Relaxed structures: Ti4GaGe7

One point defect at a time was put into Ti4GaGe7: Ga vacancy; Ge vacancy (site 2 of 5). The perfect cell has 48 atoms. Its lattice was held, and the atoms relaxed.

Ti4GaGe7 (C2), relaxed in r2SCAN:
{"group": "C2", "cell": {"a": 5.181, "b": 5.181, "c": 14.493, "beta": 100.3}, "sites": [["Ga", "2a", 0, 0.0001, 0], ["Ge", "2a", 0, 0.5, 0], ["Ge", "2b", 0, 0.2499, 0.5], ["Ge", "2b", 0, 0.75, 0.5], ["Ge", "4c", 0.1545, 0.5, 0.3091], ["Ge", "4c", 0.1584, 0.75, 0.8169], ["Ti", "4c", 0.1759, 0.2499, 0.8517], ["Ti", "4c", 0.1777, 0.0001, 0.3554]]}

Ti4GaGe7 (C2), relaxed in PBEsol:
{"group": "C2", "cell": {"a": 5.16, "b": 5.16, "c": 14.293, "beta": 100.4}, "sites": [["Ga", "2a", 0, 0.0001, 0], ["Ge", "2a", 0, 0.5, 0], ["Ge", "2b", 0, 0.2499, 0.5], ["Ge", "2b", 0, 0.75, 0.5], ["Ge", "4c", 0.1553, 0.5, 0.3107], ["Ge", "4c", 0.159, 0.75, 0.818], ["Ti", "4c", 0.1753, 0.25, 0.8506], ["Ti", "4c", 0.1773, 0, 0.3545]]}

A neutral Ga vacancy in Ti4GaGe7 (C2), 48-atom cell, relaxed in r2SCAN (doubtful: the result may have an error that comes from the set-up or the analysis):
47
Lattice="-7.3263 0 0 0 7.3263 0 1.8316 1.8316 -14.2598" pbc="T T T"
Ge -3.755 3.573 -14.258
Ga 1.831 5.495 -14.256
Ti -3.616 1.831 -12.124
Ti -0.047 1.831 -12.125
Ti -3.684 5.494 -12.134
Ti 0.021 5.494 -12.134
Ge -5.495 3.618 -11.752
Ge -5.495 7.371 -11.758
Ge -1.832 3.687 -11.678
Ge -1.831 7.302 -11.681
Ge -3.678 3.66 -9.891
Ge 0.014 3.66 -9.89
Ge -3.679 7.328 -9.895
Ge 0.015 7.329 -9.896
Ti -5.495 1.831 -9.182
Ti -1.832 1.832 -9.191
Ti -5.495 5.494 -9.193
Ti -1.832 5.494 -9.197
Ge -3.662 1.833 -7.126
Ge -0.001 1.832 -7.13
Ge -5.495 3.663 -7.12
Ge -1.831 3.663 -7.13
Ge -3.662 5.494 -7.13
Ge -0.001 5.494 -7.133
Ge -5.495 7.327 -7.13
Ge -1.831 7.327 -7.14
Ti -3.663 3.664 -5.063
Ti 0 3.664 -5.068
Ti -3.663 7.327 -5.067
Ti 0.001 7.326 -5.078
Ge -5.497 1.817 -4.364
Ge -1.828 1.817 -4.369
Ge -5.497 5.51 -4.365
Ge -1.828 5.51 -4.369
Ge -5.471 3.663 -2.579
Ge -1.855 3.663 -2.582
Ge -5.539 7.327 -2.502
Ge -1.786 7.326 -2.508
Ti -3.662 1.811 -2.126
Ti 0 1.879 -2.135
Ti 0 5.447 -2.136
Ti -3.663 5.516 -2.126
Ga -3.664 0.001 -0.004
Ge -1.742 1.742 0
Ga -3.662 3.662 0
Ge -5.585 5.585 0
Ge -1.742 5.587 -0.002

A neutral Ga vacancy in Ti4GaGe7 (C2), 48-atom cell, relaxed in PBEsol (doubtful: the result may have an error that comes from the set-up or the analysis):
47
Lattice="-7.2971 0 0 0 7.2971 0 1.8243 1.8243 -14.058" pbc="T T T"
Ge -3.761 3.538 -14.056
Ti -3.603 1.824 -11.931
Ti -0.045 1.824 -11.931
Ti -3.673 5.472 -11.946
Ti 0.024 5.472 -11.946
Ge -5.473 3.602 -11.594
Ge -5.473 7.343 -11.599
Ge -1.825 3.675 -11.537
Ge -1.824 7.27 -11.54
Ge -3.661 3.647 -9.727
Ge 0.011 3.646 -9.727
Ge -3.661 7.298 -9.731
Ge 0.012 7.298 -9.732
Ti -5.473 1.824 -9.065
Ti -1.825 1.825 -9.074
Ti -5.473 5.472 -9.074
Ti -1.825 5.472 -9.079
Ge -3.648 1.826 -7.026
Ge -0.001 1.825 -7.029
Ge -5.473 3.649 -7.02
Ge -1.824 3.648 -7.029
Ge -3.648 5.472 -7.029
Ge -0.001 5.472 -7.032
Ge -5.473 7.297 -7.029
Ge -1.825 7.298 -7.038
Ti -3.648 3.649 -4.979
Ti -0.001 3.649 -4.984
Ti -3.648 7.298 -4.984
Ti 0 7.297 -4.993
Ge -5.474 1.813 -4.326
Ge -1.822 1.813 -4.331
Ge -5.473 5.485 -4.327
Ge -1.823 5.485 -4.331
Ge -5.446 3.648 -2.518
Ge -1.851 3.649 -2.521
Ge -5.519 7.297 -2.459
Ge -1.778 7.297 -2.464
Ti -3.647 1.8 -2.112
Ti 0 1.87 -2.127
Ti 0.001 5.428 -2.127
Ti -3.648 5.497 -2.112
Ga -3.649 0.001 0
Ge -1.714 1.714 0
Ga -3.648 3.648 0
Ga -0.001 3.649 0
Ge -5.583 5.583 0
Ge -1.714 5.585 -0.002

A neutral Ge vacancy (site 2 of 5) in Ti4GaGe7 (C2), 48-atom cell, relaxed in r2SCAN (doubtful: the result may have an error that comes from the set-up or the analysis):
47
Lattice="-7.3263 0 0 0 7.3263 0 1.8316 1.8316 -14.2598" pbc="T T T"
Ga -5.494 1.831 -14.258
Ge -3.663 7.326 -14.25
Ti 0 5.495 -12.15
Ti -3.663 1.83 -12.144
Ti 0 1.831 -12.139
Ti -3.663 5.495 -12.14
Ge -5.508 3.665 -11.606
Ge -1.818 3.665 -11.608
Ge -5.508 7.324 -11.598
Ge -1.817 7.325 -11.598
Ge -3.663 3.636 -9.826
Ge -0.001 3.716 -9.75
Ge -3.664 7.353 -9.819
Ge 0 7.273 -9.74
Ti -5.512 1.832 -9.198
Ti -1.815 1.831 -9.198
Ti -5.426 5.495 -9.231
Ti -1.901 5.495 -9.233
Ge -3.664 1.833 -7.13
Ge 0.001 1.832 -7.137
Ge -5.607 3.775 -7.13
Ge -1.719 3.774 -7.134
Ge -3.663 5.494 -7.123
Ge -5.606 7.213 -7.126
Ge -1.72 7.215 -7.13
Ti -3.663 3.68 -5.062
Ti -3.663 7.31 -5.062
Ti -0.001 3.595 -5.028
Ti 0 7.396 -5.027
Ge -5.547 5.495 -4.509
Ge -1.778 5.495 -4.519
Ge -5.467 1.832 -4.434
Ge -1.859 1.832 -4.441
Ge -5.496 3.676 -2.654
Ge -1.829 3.677 -2.661
Ge -5.497 7.313 -2.652
Ge -1.83 7.312 -2.662
Ti -3.662 1.831 -2.116
Ti 0 1.831 -2.12
Ti -3.662 5.495 -2.12
Ti -0.001 5.495 -2.109
Ga -3.664 0.001 0
Ge -5.496 1.833 0
Ge -1.831 1.831 -0.009
Ga -3.663 3.662 -0.002
Ga 0 3.664 0
Ge -1.832 5.495 0

A neutral Ge vacancy (site 2 of 5) in Ti4GaGe7 (C2), 48-atom cell, relaxed in PBEsol (doubtful: the result may have an error that comes from the set-up or the analysis):
47
Lattice="-7.2971 0 0 0 7.2971 0 1.8243 1.8243 -14.058" pbc="T T T"
Ge -3.648 7.297 -14.049
Ti -3.648 1.823 -11.956
Ti 0 1.824 -11.954
Ti -3.648 5.473 -11.953
Ti 0 5.473 -11.964
Ge -5.484 3.649 -11.457
Ge -1.813 3.649 -11.459
Ge -5.484 7.296 -11.451
Ge -1.812 7.297 -11.451
Ge -3.648 3.617 -9.657
Ge -3.649 7.328 -9.651
Ge -0.001 3.701 -9.596
Ge 0 7.244 -9.587
Ti -5.494 1.824 -9.081
Ti -1.804 1.824 -9.082
Ti -5.408 5.474 -9.122
Ti -1.89 5.473 -9.123
Ge -3.65 1.826 -7.029
Ge 0.001 1.824 -7.031
Ge -5.608 3.784 -7.029
Ge -1.688 3.782 -7.033
Ge -3.648 5.472 -7.027
Ge -5.607 7.161 -7.025
Ge -1.691 7.163 -7.029
Ti -3.649 3.67 -4.977
Ti -3.649 7.277 -4.976
Ti -0.001 3.583 -4.936
Ti 0 7.363 -4.935
Ge -5.525 5.473 -4.462
Ge -1.771 5.473 -4.471
Ge -5.442 1.824 -4.401
Ge -1.855 1.825 -4.407
Ge -5.473 3.659 -2.601
Ge -1.824 3.66 -2.607
Ge -5.473 7.286 -2.599
Ge -1.824 7.285 -2.607
Ti -3.648 1.824 -2.102
Ti 0 1.824 -2.105
Ti -3.648 5.473 -2.104
Ti 0 5.473 -2.094
Ga -7.296 0 0.001
Ga -3.649 0.001 0
Ge -5.474 1.825 0
Ge -1.824 1.824 -0.009
Ga -3.649 3.648 -0.001
Ga 0 3.649 0
Ge -1.824 5.473 0
